Relaxed structures: In0.5Ga0.5P/In0.25Al0.75As0.5P0.5 on GaAs(001)

Each layer is strained to the substrate's lattice, and an alloy is one quasirandom cell.

A superlattice of the two layers (Al18As10Ga12In18P38), relaxed in r2SCAN:
96
Lattice="7.9917 0 0 0 7.9917 0 0 0 34.0274" pbc="T T T"
Ga 3.996 0.002 0.642
Ga 0.01 4.017 0.603
In 7.988 7.961 0.63
Ga 3.984 3.982 0.665
P 1.984 4.008 1.936
P 6.003 4.063 1.958
P 2.105 7.985 2.03
P 5.884 7.906 2.069
Ga 5.953 5.948 3.426
In 2.032 2.034 3.503
In 5.969 2.027 3.487
In 2.03 5.962 3.518
P 7.858 5.991 4.829
P 4.125 5.885 4.949
P 0 1.989 4.976
P 4.006 2.109 5.079
Ga 4.044 4.038 6.435
In 7.951 4.036 6.432
In 7.941 7.941 6.438
In 4.038 7.956 6.433
P 2.108 4.109 7.799
P 5.888 4.003 7.922
P 1.994 7.878 7.914
P 5.988 0.005 8.037
In 2.03 2.032 9.273
Ga 5.954 2.037 9.293
Ga 2.037 5.957 9.268
Ga 5.962 5.968 9.281
P 0 5.889 10.539
P 7.88 2.113 10.646
P 4.002 5.999 10.646
P 4.103 1.991 10.754
Ga 4.032 4.031 11.996
Ga 7.943 4.038 12.008
Ga 4.039 7.955 12.041
In 7.953 7.962 12.007
P 2.007 3.999 13.231
P 2.095 0.012 13.365
P 5.968 4.11 13.392
P 5.902 7.878 13.508
In 2.046 2.056 14.839
In 2.03 5.952 14.819
In 5.946 2.034 14.869
Ga 5.947 5.955 14.898
P 7.919 5.886 16.23
P 0.011 2.118 16.319
P 4.05 5.972 16.364
P 3.983 2.02 16.474
Al 0.004 4.022 17.699
In 0.041 7.977 17.659
Al 3.95 7.967 17.701
Al 3.99 4.026 17.753
P 6.011 4.084 19.028
P 1.982 4.004 19.086
As 5.908 7.913 19.124
P 2.082 0.004 19.166
Al 1.974 5.982 20.441
Al 2.007 2.019 20.488
Al 6.031 5.928 20.496
In 5.989 2.07 20.565
P 0.023 5.98 21.823
As 3.984 5.967 21.848
P 0.125 2.013 21.955
P 3.873 2.021 21.97
Al 3.976 0.007 23.241
Al 0.069 4.037 23.237
Al 0.023 7.955 23.194
Al 3.93 3.99 23.285
P 1.995 4.091 24.627
As 5.998 4.072 24.597
As 1.985 7.902 24.649
As 6.009 7.916 24.616
In 1.976 2.057 26.134
Al 2.008 5.936 26.085
Al 5.978 5.98 26.12
In 6.019 2.01 26.183
As 0.021 5.877 27.495
As 3.966 5.984 27.57
P 0.02 2.108 27.706
As 3.977 1.994 27.785
In 0.077 7.977 29.04
Al 0.027 4.002 29.081
Al 3.979 4.044 29.096
Al 3.92 7.933 29.095
P 5.998 4.1 30.359
P 2.008 3.997 30.469
As 5.914 7.881 30.474
P 2.084 7.989 30.599
Al 1.981 5.955 31.846
Al 2.034 2.034 31.896
In 5.964 2.067 31.878
Al 6.022 5.91 31.868
P 0.009 5.891 33.171
P 0.089 2.091 33.259
As 3.995 5.964 33.256
P 3.915 2.013 33.367
